Relaxed structures: R-3m Ba3V2O8(0001) on R-3m Ba3P2O8(0001)

1 cell of Ba3V2O8(0001) on 1 of Ba3P2O8(0001), with [2-1-10] along [1-210]; the film is strained by −3.1% and −3.1% in the plane and +2.6% along its normal. The learned potential PET-MAD placed the film on the substrate, for up to three pairs of terminations. DFT then relaxed up to 6 Å on each side of the interface, with the rest of the substrate held and the rest of the film rigid, and the same atoms of each slab alone.

The interface (18 Ba, 48 O, 6 P and 6 V atoms), relaxed in r2SCAN+rVV10:
78
Lattice="5.575 0 0 -2.7875 4.8281 0 0 0 53.76" pbc="T T F"
Ba -2.787 4.827 6.505
O 2.78 0.162 6.931
O 1.535 2.341 6.938
O 4.044 2.331 6.939
P 2.786 1.609 7.474
O 2.785 1.602 9.017
Ba 0.001 3.222 8.975
O -2.787 4.827 9.029
P 0 0 10.569
O 0 1.455 11.091
O -1.528 4.101 11.091
O 1.528 4.101 11.091
Ba 2.787 1.609 11.631
Ba 0 3.219 13.357
O 1.26 0.727 13.897
O 4.315 0.727 13.897
O 2.788 3.373 13.897
P 0 0 14.427
O 0 0 15.961
Ba 2.787 1.609 15.978
O 0 3.219 15.994
P 0 3.219 17.528
O -1.26 2.491 18.058
O 1.26 2.491 18.058
O 0 4.673 18.058
Ba 0 0 18.599
Ba 2.787 1.609 20.324
O 0 1.761 20.865
O -1.262 3.947 20.866
O 1.262 3.947 20.866
P 0 3.218 21.396
O 0 3.216 22.932
Ba 0 0.001 22.952
O 2.788 1.607 22.978
P 2.788 1.608 24.513
O 1.527 0.881 25.049
O 4.048 0.88 25.049
O 2.788 3.064 25.048
Ba 0.001 3.217 25.577
Ba 2.788 4.825 27.287
O 2.788 0.016 27.877
O 1.41 2.402 27.881
O 4.165 2.402 27.88
V 2.788 1.606 28.489
O 2.79 4.822 29.928
Ba -0.001 3.219 30.063
O 2.791 1.602 30.195
V 2.788 4.825 31.634
O -0.105 1.574 32.259
O 1.475 3.945 32.258
O -1.369 4.127 32.259
Ba 2.788 1.606 32.849
Ba 0.001 3.216 34.539
O 4.16 0.698 35.128
O 1.318 0.871 35.128
O 2.889 3.247 35.131
V -2.786 4.825 35.759
O 0.001 3.216 37.195
Ba 2.788 1.605 37.334
O 2.788 4.826 37.472
V 0.001 3.216 38.908
O -1.312 2.336 39.538
O 1.419 2.517 39.538
O -0.105 4.793 39.538
Ba 2.788 4.825 40.128
Ba 2.788 1.606 41.818
O 0.101 1.638 42.41
O -1.415 3.917 42.408
O 1.318 4.09 42.408
V 0.001 3.216 43.027
O 2.806 1.604 44.433
Ba 2.783 4.822 44.638
O 0.007 3.216 44.744
V 2.791 1.605 46.15
O 1.414 0.83 46.765
O 4.148 0.804 46.779
O 2.801 3.183 46.773
Ba 0.003 3.215 47.265

The strained slab of R-3m Ba3V2O8(0001) alone (9 Ba, 24 O and 6 V atoms), relaxed in r2SCAN+rVV10:
39
Lattice="5.575 0 0 -2.7875 4.8281 0 0 0 33.6" pbc="T T F"
Ba -2.785 4.823 6.876
O 2.781 0.027 7.34
O 1.425 2.402 7.349
O 4.16 2.388 7.345
V 2.79 1.604 7.972
O 2.791 4.82 9.388
Ba 0 3.219 9.507
O 2.793 1.596 9.688
V 2.789 4.824 11.106
O -0.104 1.573 11.725
O 1.476 3.944 11.725
O -1.368 4.126 11.725
Ba 2.789 1.605 12.315
Ba 0.002 3.215 14.005
O 4.16 0.698 14.594
O 1.319 0.871 14.595
O 2.89 3.247 14.597
V -2.786 4.825 15.225
O 0.002 3.215 16.662
Ba 2.789 1.605 16.8
O -2.786 4.825 16.938
V 0.002 3.215 18.374
O -1.311 2.335 19.004
O 1.42 2.517 19.005
O -0.104 4.792 19.005
Ba 2.789 4.824 19.595
Ba 2.789 1.606 21.285
O 0.102 1.637 21.876
O -1.415 3.917 21.874
O 1.319 4.09 21.874
V 0.002 3.216 22.493
O 2.807 1.604 23.899
Ba 2.783 4.821 24.104
O 0.008 3.216 24.211
V 2.792 1.605 25.616
O 1.414 0.829 26.231
O 4.149 0.803 26.245
O 2.802 3.183 26.239
Ba 0.004 3.214 26.732
